Relaxed surfaces of Ni4Si (I4/m)

Miller indices refer to the conventional cell with roughly a = 5.5 Å, c = 3.6 Å. A slab's termination, or an adsorbate's site, needn't be the most stable one. Unless it was free, the lattice is the bulk crystal's, which may come from another functional.

A (121) slab (24 Ni and 6 Si atoms), relaxed in r2SCAN:
30
Lattice="4.2252 0 0 -1.9981 6.1632 0 0 0 24.013" pbc="T T F"
Ni 1.398 2.362 6.993
Ni -0.675 3.577 7.01
Ni 1.433 4.827 7.025
Ni -0.662 6.078 7.005
Si 3.477 1.123 7.074
Ni 0.693 1.177 9.021
Ni 2.807 2.426 9.007
Si 0.744 3.645 8.968
Ni -1.325 4.866 9.003
Ni 0.796 6.105 9.015
Si 4.219 0.001 10.996
Ni 2.136 1.224 11.021
Ni 0.046 2.477 10.98
Ni 2.161 3.694 11.016
Ni 0.068 4.939 11.011
Ni 1.438 0.04 13.033
Ni 3.574 1.293 12.992
Si 1.491 2.516 13.017
Ni -0.582 3.741 13.002
Ni 1.551 4.986 12.997
Ni 2.903 0.091 15.006
Ni 0.792 1.34 14.992
Ni 2.916 2.575 14.998
Ni 0.812 3.815 15.01
Si -1.258 5.035 15.045
Si 2.233 1.395 16.939
Ni 0.087 0.155 17.02
Ni 0.149 2.602 17.008
Ni 2.279 3.853 16.988
Ni 0.161 5.104 17.003

A (231) slab (64 Ni and 16 Si atoms), relaxed in r2SCAN:
80
Lattice="4.2252 0 0 -1.0267 17.8161 0 0 0 25.0589" pbc="T T F"
Si 3.206 17.618 7.204
Ni 1.09 16.614 7.291
Ni 1.544 7.593 7.402
Ni 3.158 15.349 7.62
Ni 3.636 6.436 7.703
Ni 1.54 5.242 7.871
Ni 1.048 14.176 7.854
Ni 3.623 4.067 8.099
Ni 3.123 12.994 8.107
Si 1.489 2.936 8.435
Si 0.975 11.827 8.439
Ni 3.587 1.692 8.484
Ni 3.056 10.651 8.618
Ni 1.457 0.58 8.829
Ni 0.937 9.463 8.857
Ni 3.057 8.281 9.126
Ni 2.497 17.12 9.271
Ni 0.887 7.039 9.533
Ni 0.387 15.934 9.504
Si 2.948 5.795 9.79
Si 2.448 14.701 9.758
Ni 0.293 13.532 10.048
Ni 0.795 4.625 10.061
Ni 2.91 3.384 10.323
Ni 2.404 12.305 10.338
Ni 0.771 2.187 10.564
Ni 0.276 11.101 10.593
Ni 2.87 0.997 10.849
Ni 2.375 9.9 10.843
Si 0.239 8.72 11.107
Si -0.278 17.63 11.115
Ni 2.335 7.522 11.4
Ni 1.783 16.423 11.443
Ni 0.191 6.304 11.731
Ni -0.353 15.211 11.717
Ni 2.297 5.104 11.981
Ni 1.761 14.009 11.964
Ni 0.166 3.89 12.262
Ni -0.366 12.809 12.272
Si 2.233 2.702 12.523
Si 1.708 11.61 12.535
Ni 0.081 1.503 12.787
Ni -0.45 10.422 12.797
Ni 2.179 0.303 13.094
Ni 1.643 9.207 13.078
Ni 3.75 8.008 13.328
Ni -0.958 16.917 13.342
Ni 1.131 15.704 13.616
Ni 1.606 6.789 13.659
Si 3.192 14.498 13.944
Si 3.702 5.591 13.952
Ni 1.565 4.412 14.215
Ni 1.071 13.314 14.21
Ni 3.665 3.211 14.466
Ni 3.17 12.124 14.495
Ni 1.537 2.006 14.721
Ni 1.031 10.927 14.736
Ni 3.647 0.78 15.011
Ni 3.145 9.687 14.998
Si 0.993 8.517 15.269
Si 0.466 17.426 15.301
Ni 3.054 7.272 15.526
Ni 2.527 16.193 15.555
Ni 0.417 15.008 15.788
Ni 0.884 6.031 15.933
Ni 3.004 4.848 16.202
Ni 2.483 13.732 16.23
Ni 0.884 3.66 16.441
Si 2.966 2.485 16.62
Si 2.452 11.376 16.623
Ni 0.354 12.619 16.574
Ni 0.818 1.318 16.952
Ni 0.318 10.245 16.96
Ni 2.893 0.135 17.205
Ni 2.401 9.069 17.187
Ni 0.304 7.876 17.356
Ni -0.244 16.779 17.439
Ni 2.397 6.718 17.657
Ni 1.824 15.514 17.768
Si -0.292 14.509 17.854

A (110) slab (16 Ni and 4 Si atoms), relaxed in r2SCAN with the first 8 atoms held:
20
Lattice="3.5421 0 0 1.771 3.8361 0 0 0 28.535" pbc="T T F"
Si 0 0 11.584
Ni 1.771 1.547 12.342
Ni 3.542 3.078 13.131
Ni 3.542 0.758 13.873
Ni 1.771 2.289 14.662
Si 1.771 0 15.42
Ni 3.542 1.547 16.178
Ni 1.771 3.078 16.967
Ni 1.771 2.655 7.067
Si 1.771 0.11 7.793
Ni 3.542 1.526 8.354
Ni 1.771 3.096 9.345
Ni 1.771 0.784 10.039
Ni 3.542 2.284 10.811
Ni 1.771 0.755 17.731
Ni 3.542 2.266 18.487
Si 1.771 3.835 19.228
Ni 1.771 1.623 20.068
Ni 3.542 3.119 20.742
Ni 3.542 0.76 21.354

A (310) slab (24 Ni and 6 Si atoms), relaxed in r2SCAN:
30
Lattice="3.5421 0 0 1.771 8.5777 0 0 0 22.5858" pbc="T T F"
Ni 1.771 5.348 7.007
Ni 1.771 8.379 6.992
Ni 1.771 1.731 7.066
Ni 3.542 3.456 7.085
Si 3.542 6.87 7.115
Si 1.771 3.464 8.624
Ni 3.542 1.651 8.679
Ni 3.542 5.173 8.715
Ni 3.542 8.567 8.721
Ni 1.771 6.892 8.847
Ni 1.771 1.753 10.398
Ni 3.542 3.414 10.408
Ni 1.771 5.081 10.442
Si 3.542 0.048 10.455
Ni 3.542 6.844 10.492
Ni 1.771 0.065 12.144
Si 3.542 5.099 12.131
Ni 1.771 6.881 12.094
Ni 3.542 1.733 12.178
Ni 1.771 3.394 12.188
Ni 3.542 6.832 13.739
Ni 3.542 3.495 13.907
Ni 1.771 5.157 13.865
Ni 1.771 8.551 13.871
Si 1.771 1.683 13.962
Ni 3.542 1.69 15.501
Ni 1.771 3.416 15.52
Si 1.771 6.854 15.471
Ni 3.542 5.345 15.594
Ni 3.542 8.377 15.579
